Orthorhombic RbKAgSb from first principles

RbKAgSb was built from Rb2AgSb (Cmcm; itself a constructed crystal) by replacing 50% of the Rb by K in an ordered pattern.

Method
The geometry is from r2SCAN (our DFT code, 500 eV cutoff) under symmetry constraints. Single-point runs followed with the hybrid HSE06 (our DFT code). Values from PBEsol (our DFT code) and the machine-learned potential MACE-MPA-0 follow a separate relaxation.

Computing times, on virtual CPUs of a shared AMD EPYC server
Method | k-points | One run
r2SCAN (our DFT code) | 4×4×4 | 87 s on 1 CPU
PBEsol (our DFT code) | 4×4×4 | 48 s on 1 CPU
r2SCAN+D4 (our DFT code) | 4×4×4 | 57 s on 1 CPU
HLE17 (VASP) | 4×4×4 | not given
HSE06 (our DFT code) | 2×2×3 | 60 s on 1 CPU
HSE12 (VASP) | 2×2×3 | not given
MACE-MPA-0 | n/a | under 1 s on 1 CPU
One run is the wall time to compute the 8-atom cell from scratch, at fixed geometry with those k-points, plus any analysis of its bands, orbitals and charges, which differs between methods.

Spin-orbit coupling is left out of the properties listed below, though the crystal holds Sb.

Properties
Property | r2SCAN | HSE06 | PBEsol | MACE-MPA-0
Band gap (eV) | 1.47 | 1.74 | 1.16 | n/a
Formation energy (eV/atom) | −0.491 | n/a | −0.364 | −0.400
Volume per atom (Å³) | 36.25 | n/a | 34.89 | 37.01
Mean static permittivity | 10.7 | n/a | n/a | n/a
Bulk modulus (GPa) | n/a | n/a | 18 | 16
Harmonic-mean electron mass (m_e) | 0.448 | n/a | 0.396 | n/a

In r2SCAN the gap is indirect; the valence edge is mainly Sb p. HLE17 in the program VASP disagrees on the harmonic-mean electron mass, giving 0.276 m_e.

Stability
At 0 K, r2SCAN finds no imaginary vibration at the zone centre. Its r2SCAN energy of mixing from Rb2AgSb and K2AgSb in the Cmcm structure is +5 meV/atom.

Structure
The crystal is orthorhombic (Ama2). Its primitive cell in extended XYZ format, in Å:
8
Lattice="5.382 -4.2007 0 5.382 4.2007 0 0 0 6.4129" pbc="T T T"
Rb 7.222 -1.256 1.603
Rb 7.222 1.256 4.81
K 3.561 1.258 4.81
K 3.561 -1.258 1.603
Ag 10.728 0 0
Ag 10.728 0 3.206
Sb 5.4 2.027 1.603
Sb 5.4 -2.027 4.81